Relaxed structures: Al0.3125Ga0.6875As/ZnSe0.8125Te0.1875 on GaAs(110)

Each layer is strained to the substrate's lattice, and an alloy is one quasirandom cell.

A superlattice of the two layers (Al10As32Ga22Se26Te6Zn32), relaxed in r2SCAN:
128
Lattice="7.9917 0 0 0 11.302 0 0 0 32.385" pbc="T T T"
Al 0.003 0.008 1.03
Al 3.993 0.006 1.032
As 1.998 4.263 1.009
As 5.993 4.262 1.047
As 1.998 9.935 1.035
As 5.994 9.929 1.001
Ga 0.001 5.632 1.098
Ga 3.995 5.632 1.096
As 3.998 1.467 2.999
As 7.989 1.467 2.997
Ga 1.998 2.881 3.017
Ga 5.993 2.886 3.05
As 0 7.141 3.016
As 3.996 7.14 3.014
Al 1.999 8.553 3.03
Ga 5.993 8.556 3.018
Al 0 0.064 5.008
Ga 3.997 0.054 5.007
As 1.998 4.295 5.016
As 5.994 4.298 5.037
Ga 3.997 5.709 5.007
Ga 7.991 5.709 5.008
As 1.994 9.948 5.032
As 5.998 9.948 5.027
As 0.002 1.47 7.008
As 3.993 1.469 7.009
Al 1.998 2.885 7.015
Ga 5.992 2.88 7.023
As 0 7.116 7.012
As 3.995 7.115 7.012
Ga 1.999 8.529 7.021
Ga 5.992 8.527 7.018
Al 0 0.056 9.005
Al 3.997 0.051 9.004
As 1.999 4.291 9.019
As 5.993 4.292 9.018
Ga -0.001 5.703 9.013
Ga 3.997 5.703 9.013
As 1.997 9.948 9.016
As 5.995 9.946 9.016
As 0.001 1.465 11.007
As 3.995 1.466 11.003
Ga 1.998 2.887 11.025
Ga 5.993 2.879 11.012
As 0.003 7.119 11.007
As 3.993 7.118 11.006
Al 2 8.533 11.006
Ga 5.993 8.525 11.011
Al 0.003 0.074 13.019
Ga 3.995 0.07 13.015
As 1.998 4.299 13.029
As 5.994 4.302 13.003
Ga 0 5.715 13.008
Ga 3.996 5.715 13.009
As 1.996 9.957 12.997
As 5.997 9.962 13.001
Ga 5.993 2.799 14.921
Ga 1.999 8.461 14.917
Ga 5.992 8.47 14.925
As 0.008 1.438 15.034
As 3.988 1.436 15.034
Al 1.997 2.832 14.986
As 3.998 7.086 15.026
As 7.989 7.088 15.024
Zn 7.988 5.64 16.949
Se 1.999 4.192 17.016
Se 5.993 4.189 16.971
Zn 4 5.641 16.951
Se 1.998 9.839 16.979
Se 5.995 9.836 17.004
Zn 0.005 11.295 16.968
Zn 3.992 11.293 16.966
Zn 5.994 2.725 18.928
Zn 5.994 8.339 18.947
Zn 1.998 8.367 18.925
Se 0.021 1.371 19.018
Se 3.976 1.37 19.016
Se 0.016 6.953 19.019
Se 3.98 6.954 19.021
Zn 1.998 2.805 19.055
Zn 3.997 0.127 21.113
Zn 7.99 0.127 21.114
Se 1.998 4.174 21.108
Te 5.994 4.165 21.088
Zn 0.084 5.684 21.117
Zn 3.912 5.684 21.118
Te 1.998 9.817 21.083
Te 5.994 9.815 21.086
Se 0.019 1.373 23.215
Se 3.976 1.373 23.214
Zn 5.994 2.734 23.249
Zn 1.998 2.812 23.166
Se 0.013 6.97 23.209
Se 3.982 6.971 23.209
Zn 1.998 8.383 23.245
Zn 5.994 8.364 23.236
Se 1.998 4.166 25.203
Se 5.994 4.175 25.203
Zn 0.007 5.561 25.208
Zn 3.988 5.561 25.208
Se 1.998 9.821 25.201
Se 5.994 9.824 25.198
Zn 0.013 11.232 25.207
Zn 3.983 11.232 25.207
Se 0.019 1.369 27.206
Se 3.976 1.368 27.206
Zn 5.993 2.73 27.152
Zn 1.998 2.81 27.236
Se 0.013 6.963 27.214
Se 3.982 6.963 27.214
Zn 1.998 8.375 27.151
Zn 5.993 8.356 27.153
Zn 3.997 0.102 29.294
Zn 7.99 0.101 29.294
Se 1.998 4.161 29.295
Te 5.994 4.153 29.313
Zn 0.085 5.669 29.307
Zn 3.911 5.669 29.306
Te 1.998 9.797 29.315
Te 5.993 9.797 29.305
Se 0.018 1.395 31.392
Se 3.977 1.395 31.394
Zn 1.998 2.894 31.423
Se 0.016 6.987 31.4
Se 3.98 6.987 31.399
Zn 5.994 2.806 31.536
Zn 1.998 8.442 31.546
Zn 5.994 8.415 31.518
